Relaxed structures: P42/mnm IrO2(110) on P-3m1 HfS2(0001)

4 cells of IrO2(110) on 7 of HfS2(0001), with [001] along [1-100]; the film is strained by +0.5% and −0.5% in the plane and +0.3% along its normal. The learned potential PET-MAD placed the film on the substrate, for up to three pairs of terminations. DFT then relaxed up to 6 Å on each side of the interface, with the rest of the substrate held and the rest of the film rigid, and the same atoms of each slab alone.

The interface (28 Hf, 32 Ir, 64 O and 56 S atoms), relaxed in r2SCAN+rVV10:
180
Lattice="0 6.287 0 -12.7044 -3.1435 0 0 0 48" pbc="T T F"
S -10.891 -2.104 6.628
S -9.076 1.04 6.628
S -5.446 1.04 6.628
S -1.817 1.04 6.628
S -7.261 4.183 6.628
S -3.631 4.183 6.628
S -0.002 4.183 6.628
Hf -10.895 -0.014 8.063
Hf -7.265 -0.014 8.063
Hf -3.635 -0.014 8.063
Hf -9.08 3.13 8.063
Hf -5.45 3.13 8.063
Hf -1.82 3.13 8.063
Hf -0.005 6.273 8.063
S -9.078 -1.055 9.498
S -5.448 -1.055 9.498
S -10.893 2.088 9.498
S -7.263 2.088 9.498
S -3.633 2.088 9.498
S -0.003 2.088 9.498
S -1.818 5.232 9.498
S -10.889 -2.096 12.509
S -9.075 1.048 12.509
S -5.445 1.048 12.509
S -1.815 1.048 12.509
S -7.26 4.191 12.509
S -3.63 4.191 12.509
S 0 4.191 12.509
Hf -10.889 0 13.945
Hf -7.26 0 13.945
Hf -3.63 0 13.945
Hf 0 0 13.945
Hf -9.075 3.143 13.945
Hf -5.445 3.143 13.945
Hf -1.815 3.143 13.945
S -9.075 -1.048 15.381
S -5.445 -1.048 15.381
S -10.889 2.096 15.381
S -7.26 2.096 15.381
S -3.63 2.096 15.381
S 0 2.096 15.381
S -1.815 5.239 15.381
S -10.889 -2.096 18.394
S -9.075 1.048 18.394
S -5.445 1.048 18.394
S -1.815 1.048 18.394
S -7.26 4.191 18.394
S -3.63 4.191 18.394
S 0 4.191 18.394
Hf -10.889 0 19.83
Hf -7.26 0 19.83
Hf -3.63 0 19.83
Hf 0 0 19.83
Hf -9.075 3.143 19.83
Hf -5.445 3.143 19.83
Hf -1.815 3.143 19.83
S -9.075 -1.048 21.266
S -5.445 -1.048 21.266
S -10.889 2.096 21.266
S -7.26 2.096 21.266
S -3.63 2.096 21.266
S 0 2.096 21.266
S -1.815 5.239 21.266
S -10.88 -2.081 24.272
S -12.7 1.063 24.271
S -9.067 1.09 24.28
S -5.439 1.062 24.281
S -1.81 1.09 24.278
S -7.247 4.218 24.289
S -3.63 4.217 24.287
Hf -12.701 -3.124 25.694
Hf -10.881 0.019 25.695
Hf -7.263 0.025 25.723
Hf -3.614 0.025 25.72
Hf -9.063 3.17 25.739
Hf -5.438 3.157 25.714
Hf -1.813 3.171 25.738
S -9.086 -1.011 27.106
S -1.792 5.276 27.103
S -12.685 -1.027 27.178
S -5.437 -1.022 27.209
S -10.896 2.117 27.181
S -7.238 2.118 27.152
S -3.637 2.118 27.154
O -8.589 0.572 29.469
O -2.233 0.573 29.469
O -8.583 3.699 29.469
O -2.238 3.699 29.469
O -10.542 -1.007 30.598
Ir -8.584 -1.007 30.631
O -6.63 -1.007 30.612
O -4.19 -1.006 30.612
O -10.541 2.137 30.622
Ir -8.586 2.135 30.637
O -6.63 2.136 30.604
O -4.189 2.136 30.606
Ir -2.232 2.136 30.637
O -0.278 2.136 30.619
Ir -2.234 5.28 30.631
O -0.277 5.28 30.596
Ir -11.762 -2.579 30.678
Ir -11.761 0.565 30.678
Ir -5.41 0.563 30.678
Ir -5.409 3.71 30.677
O -8.586 0.562 31.864
O -2.233 0.562 31.863
O -8.586 3.71 31.863
O -2.233 3.711 31.863
O -11.772 -2.579 32.591
O -11.771 0.564 32.591
O -5.419 0.565 32.591
O -5.419 3.706 32.59
Ir -11.766 -1.008 33.804
O -9.809 -1.007 33.801
O -7.37 -1.009 33.805
Ir -5.413 -1.008 33.804
Ir -8.589 0.563 33.803
Ir -2.237 0.563 33.803
Ir -11.765 2.136 33.804
O -9.808 2.136 33.8
O -7.37 2.135 33.803
Ir -5.413 2.136 33.804
O -3.457 2.136 33.799
O -1.018 2.134 33.803
Ir -8.589 3.708 33.803
Ir -2.237 3.707 33.803
O -3.456 5.279 33.801
O -1.018 5.278 33.805
O -11.764 -2.579 35.024
O -11.764 0.564 35.024
O -5.412 0.564 35.024
O -5.412 3.708 35.024
O -8.59 0.564 35.763
O -2.237 0.564 35.763
O -8.59 3.708 35.763
O -2.237 3.708 35.763
Ir -11.766 -2.577 36.993
O -10.543 -1.006 36.992
Ir -8.591 -1.008 36.987
O -6.638 -1.007 37
O -4.191 -1.006 36.992
Ir -11.766 0.567 36.993
Ir -5.414 0.567 36.993
O -10.543 2.138 36.992
Ir -8.591 2.136 36.987
O -6.638 2.136 37
O -4.191 2.138 36.992
Ir -2.239 2.136 36.987
O -0.286 2.136 37
Ir -5.414 3.71 36.993
Ir -2.239 5.279 36.987
O -0.286 5.28 37
O -8.606 0.565 38.189
O -2.254 0.565 38.189
O -8.606 3.709 38.189
O -2.254 3.708 38.189
O -11.758 -2.575 38.939
O -11.758 0.569 38.939
O -5.405 0.569 38.939
O -5.405 3.712 38.939
Ir -8.585 0.57 40.107
Ir -2.233 0.569 40.107
Ir -8.585 3.713 40.107
Ir -2.233 3.713 40.107
Ir -11.76 -1.003 40.194
O -9.796 -1.004 40.242
O -7.373 -1.002 40.228
Ir -5.408 -1.003 40.194
Ir -11.76 2.141 40.194
O -9.796 2.139 40.242
O -7.373 2.141 40.228
Ir -5.408 2.141 40.194
O -3.444 2.139 40.242
O -1.021 2.141 40.228
O -3.444 5.283 40.242
O -1.021 5.285 40.228
O -11.776 -2.574 41.346
O -11.776 0.569 41.346
O -5.424 0.569 41.346
O -5.424 3.713 41.346

The strained slab of P42/mnm IrO2(110) alone (32 Ir and 64 O atoms), relaxed in r2SCAN+rVV10:
96
Lattice="0 6.287 0 -12.7044 -3.1435 0 0 0 25.6" pbc="T T F"
O -8.58 0.566 6.852
O -2.228 0.565 6.852
O -8.58 3.709 6.852
O -2.228 3.709 6.852
O -10.537 -1.006 8.007
Ir -8.578 -1.006 8.021
O -6.62 -1.006 8.004
O -4.184 -1.006 8.007
O -10.537 2.137 8.007
Ir -8.578 2.138 8.02
O -6.619 2.137 8.004
O -4.185 2.138 8.007
Ir -2.226 2.137 8.021
O -0.267 2.137 8.004
Ir -2.226 5.28 8.021
O -0.267 5.281 8.004
Ir -11.753 -2.578 8.102
Ir -11.754 0.566 8.102
Ir -5.401 0.565 8.102
Ir -5.402 3.709 8.102
O -8.58 0.566 9.257
O -2.228 0.565 9.257
O -8.58 3.709 9.257
O -2.228 3.708 9.257
O -11.771 -2.579 10.009
O -11.772 0.565 10.008
O -5.419 0.564 10.009
O -5.419 3.708 10.008
Ir -11.762 -1.007 11.216
O -9.805 -1.006 11.203
O -7.367 -1.008 11.208
Ir -5.41 -1.007 11.216
Ir -8.586 0.565 11.204
Ir -2.233 0.565 11.204
Ir -11.762 2.136 11.216
O -9.805 2.138 11.202
O -7.367 2.135 11.209
Ir -5.41 2.136 11.216
O -3.453 2.138 11.203
O -1.015 2.136 11.208
Ir -8.585 3.708 11.204
Ir -2.233 3.709 11.204
O -3.453 5.281 11.203
O -1.014 5.279 11.208
O -11.76 -2.579 12.431
O -11.76 0.564 12.431
O -5.408 0.564 12.431
O -5.408 3.708 12.431
O -8.586 0.565 13.169
O -2.234 0.565 13.169
O -8.586 3.708 13.169
O -2.234 3.708 13.169
Ir -11.762 -2.576 14.4
O -10.539 -1.005 14.399
Ir -8.587 -1.007 14.394
O -6.635 -1.007 14.407
O -4.187 -1.005 14.399
Ir -11.762 0.567 14.4
Ir -5.41 0.567 14.4
O -10.539 2.138 14.399
Ir -8.587 2.136 14.394
O -6.635 2.137 14.407
O -4.187 2.138 14.399
Ir -2.235 2.136 14.394
O -0.282 2.137 14.407
Ir -5.41 3.711 14.4
Ir -2.235 5.28 14.394
O -0.282 5.28 14.407
O -8.602 0.565 15.596
O -2.25 0.565 15.596
O -8.602 3.709 15.596
O -2.25 3.709 15.596
O -11.754 -2.574 16.346
O -11.754 0.569 16.346
O -5.401 0.569 16.346
O -5.401 3.713 16.346
Ir -8.581 0.57 17.514
Ir -2.229 0.57 17.514
Ir -8.581 3.713 17.514
Ir -2.229 3.713 17.514
Ir -11.757 -1.003 17.601
O -9.793 -1.004 17.649
O -7.369 -1.002 17.635
Ir -5.404 -1.003 17.601
Ir -11.757 2.141 17.601
O -9.793 2.14 17.649
O -7.369 2.142 17.635
Ir -5.404 2.141 17.601
O -3.44 2.14 17.649
O -1.017 2.142 17.635
O -3.44 5.283 17.649
O -1.017 5.285 17.635
O -11.772 -2.574 18.753
O -11.772 0.57 18.753
O -5.42 0.57 18.753
O -5.42 3.713 18.753
